Relaxed structures: R-3 MgTiO3(0001) on Pnnm OsP2(010)

2 cells of MgTiO3(0001) on 3 of OsP2(010), with [1-210] along [100]; the film is strained by +0.9% and +0.6% in the plane and −0.3% along its normal. The learned potential PET-MAD placed the film on the substrate, for up to three pairs of terminations. DFT then relaxed up to 6 Å on each side of the interface, with the rest of the substrate held and the rest of the film rigid, and the same atoms of each slab alone.

The interface (16 Mg, 48 O, 24 Os, 48 P and 16 Ti atoms), relaxed in r2SCAN+rVV10:
152
Lattice="0 5.088 0 -8.7936 0 0 0 0 56" pbc="T T F"
P -5.863 4.272 7.349
P -2.932 4.272 7.349
P -0.001 4.272 7.349
Os -7.331 2.612 8.21
Os -4.4 2.612 8.21
Os -1.469 2.612 8.21
P -5.862 0.875 8.838
P -2.931 0.875 8.838
P 0 0.875 8.838
P -7.326 3.369 10.3
P -4.395 3.369 10.3
P -1.464 3.369 10.3
Os -5.862 0.004 11.056
Os -2.931 0.004 11.056
Os 0.001 0.004 11.056
P -7.326 1.694 11.792
P -4.394 1.694 11.792
P -1.463 1.694 11.792
P -5.862 4.26 13.243
P -2.931 4.26 13.243
P 0 4.26 13.243
Os -7.328 2.544 13.991
Os -4.397 2.544 13.991
Os -1.466 2.544 13.991
P -5.862 0.828 14.739
P -2.931 0.828 14.739
P 0 0.828 14.739
P -7.328 3.372 16.19
P -4.397 3.372 16.19
P -1.466 3.372 16.19
Os -5.862 0 16.938
Os -2.931 0 16.938
Os 0 0 16.938
P -7.328 1.716 17.686
P -4.397 1.716 17.686
P -1.466 1.716 17.686
P -5.862 4.26 19.137
P -2.931 4.26 19.137
P 0 4.26 19.137
Os -7.328 2.544 19.885
Os -4.397 2.544 19.885
Os -1.466 2.544 19.885
P -5.862 0.828 20.634
P -2.931 0.828 20.634
P 0 0.828 20.634
P -7.328 3.372 22.085
P -4.397 3.372 22.085
P -1.466 3.372 22.085
Os -5.862 0 22.833
Os -2.931 0 22.833
Os 0 0 22.833
P -7.328 1.716 23.581
P -4.397 1.716 23.581
P -1.466 1.716 23.581
P -5.859 4.254 25.032
P -2.931 4.255 25.034
P -0.002 4.255 25.033
Os -4.396 2.547 25.773
Os -1.466 2.548 25.772
Os -7.328 2.553 25.77
P -5.861 0.838 26.532
P -2.93 0.835 26.538
P -0.001 0.838 26.533
P -7.326 3.422 27.963
P -4.39 3.384 28.007
P -1.469 3.385 28.004
Os -5.848 0.086 28.614
Os -2.93 0.078 28.611
Os -0.01 0.087 28.617
P -7.326 1.783 29.435
P -1.477 1.744 29.545
P -4.381 1.738 29.551
Mg -7.324 2.808 31.824
O -2.983 2.157 32.415
O -4.548 4.406 32.356
O -1.284 4.498 32.352
O -7.381 4.666 32.357
O -5.741 1.946 32.462
O -0.065 1.868 32.467
Mg -2.939 0.285 32.898
Ti -5.891 0.254 33.194
Ti -1.447 2.858 33.152
Ti -4.422 2.829 33.63
Ti -8.785 0.284 33.677
O -4.435 1.107 34.503
O -1.482 1.206 34.504
O -2.875 3.689 34.482
O -7.266 0.957 34.602
O -0.173 3.682 34.583
O -5.765 3.807 34.589
Mg -7.332 2.831 35.474
Mg -2.933 0.287 35.617
Mg -1.465 2.847 36.041
Mg -5.872 0.277 36.069
O -3.028 1.832 36.985
O -8.633 1.98 36.989
O -5.934 2.151 36.98
O -7.425 4.376 36.985
O -4.236 4.524 36.989
O -1.537 4.695 36.98
Ti -8.791 0.291 37.787
Ti -4.394 2.835 37.787
Ti -2.935 0.293 38.398
Ti -7.332 2.837 38.398
O -1.395 0.975 39.207
O -7.493 1.146 39.194
O -4.3 1.294 39.2
O -5.792 3.519 39.207
O -3.096 3.69 39.194
O -8.697 3.838 39.2
Mg -5.863 0.29 40.081
Mg -1.466 2.834 40.081
Mg -0.004 0.293 40.691
Mg -4.401 2.837 40.691
O -5.959 1.832 41.572
O -2.77 1.98 41.576
O -0.072 2.151 41.566
O -1.562 4.376 41.572
O -7.167 4.524 41.576
O -4.469 4.695 41.566
Ti -2.928 0.291 42.374
Ti -7.325 2.835 42.374
Ti -5.866 0.293 42.985
Ti -1.469 2.837 42.985
O -4.327 0.975 43.794
O -1.63 1.146 43.78
O -7.231 1.294 43.787
O -8.723 3.519 43.794
O -6.027 3.69 43.78
O -2.835 3.838 43.787
Mg -8.792 0.29 44.697
Mg -4.395 2.834 44.697
Mg -2.931 0.291 45.25
Mg -7.327 2.835 45.25
O -0.072 1.872 46.196
O -5.724 1.978 46.192
O -2.988 2.111 46.191
O -4.469 4.416 46.196
O -1.327 4.522 46.192
O -7.385 4.655 46.191
Ti -5.86 0.292 47.05
Ti -1.463 2.836 47.05
Ti 0 0.291 47.566
Ti -4.397 2.835 47.566
O -7.279 0.956 48.373
O -4.575 1.189 48.375
O -1.332 1.268 48.375
O -2.882 3.5 48.373
O -0.178 3.733 48.375
O -5.729 3.812 48.375
Mg -2.93 0.287 48.671
Mg -7.327 2.831 48.671

The strained slab of R-3 MgTiO3(0001) alone (16 Mg, 48 O and 16 Ti atoms), relaxed in r2SCAN+rVV10:
80
Lattice="0 5.088 0 -8.7936 0 0 0 0 30.24" pbc="T T F"
Mg -2.93 0.362 6.883
Mg -7.326 2.906 6.881
O -0.131 1.926 7.129
O -5.683 2.002 7.129
O -2.975 2.237 7.128
O -4.529 4.47 7.129
O -1.286 4.546 7.129
O -7.372 4.781 7.128
Ti -5.86 0.359 7.944
Ti -1.463 2.903 7.944
Ti 0 0.358 8.44
Ti -4.397 2.902 8.44
O -7.266 1.082 9.315
O -4.531 1.214 9.309
O -1.39 1.321 9.309
O -2.87 3.626 9.315
O -0.135 3.758 9.31
O -5.787 3.864 9.309
Mg -2.93 0.357 10.257
Mg -7.327 2.9 10.257
Mg -5.864 0.358 10.817
Mg -1.467 2.903 10.817
O -3.025 1.897 11.722
O -8.629 2.045 11.726
O -5.931 2.216 11.716
O -7.421 4.441 11.722
O -4.232 4.589 11.726
O -1.534 4.76 11.716
Ti -8.787 0.356 12.524
Ti -4.39 2.9 12.524
Ti -2.931 0.358 13.135
Ti -7.328 2.902 13.135
O -1.392 1.04 13.944
O -7.489 1.211 13.93
O -4.297 1.359 13.937
O -5.789 3.584 13.944
O -3.092 3.755 13.93
O -8.694 3.903 13.937
Mg -5.859 0.355 14.818
Mg -1.462 2.899 14.818
Mg 0 0.358 15.427
Mg -4.397 2.902 15.427
O -5.956 1.897 16.309
O -2.767 2.045 16.313
O -0.068 2.216 16.303
O -1.559 4.441 16.309
O -7.163 4.589 16.313
O -4.465 4.76 16.303
Ti -2.925 0.356 17.111
Ti -7.322 2.9 17.111
Ti -5.862 0.358 17.721
Ti -1.466 2.902 17.721
O -4.323 1.04 18.53
O -1.627 1.211 18.517
O -7.228 1.359 18.524
O -8.72 3.584 18.53
O -6.024 3.755 18.517
O -2.831 3.903 18.524
Mg -8.788 0.355 19.434
Mg -4.391 2.899 19.434
Mg -2.927 0.356 19.986
Mg -7.324 2.9 19.986
O -0.069 1.937 20.933
O -5.72 2.043 20.929
O -2.984 2.176 20.928
O -4.465 4.481 20.933
O -1.323 4.587 20.929
O -7.381 4.72 20.928
Ti -5.856 0.357 21.787
Ti -1.459 2.901 21.787
Ti -8.79 0.356 22.303
Ti -4.393 2.9 22.303
O -7.275 1.021 23.11
O -4.571 1.254 23.112
O -1.328 1.333 23.112
O -2.878 3.565 23.11
O -0.174 3.798 23.112
O -5.725 3.877 23.112
Mg -2.927 0.352 23.408
Mg -7.324 2.896 23.408
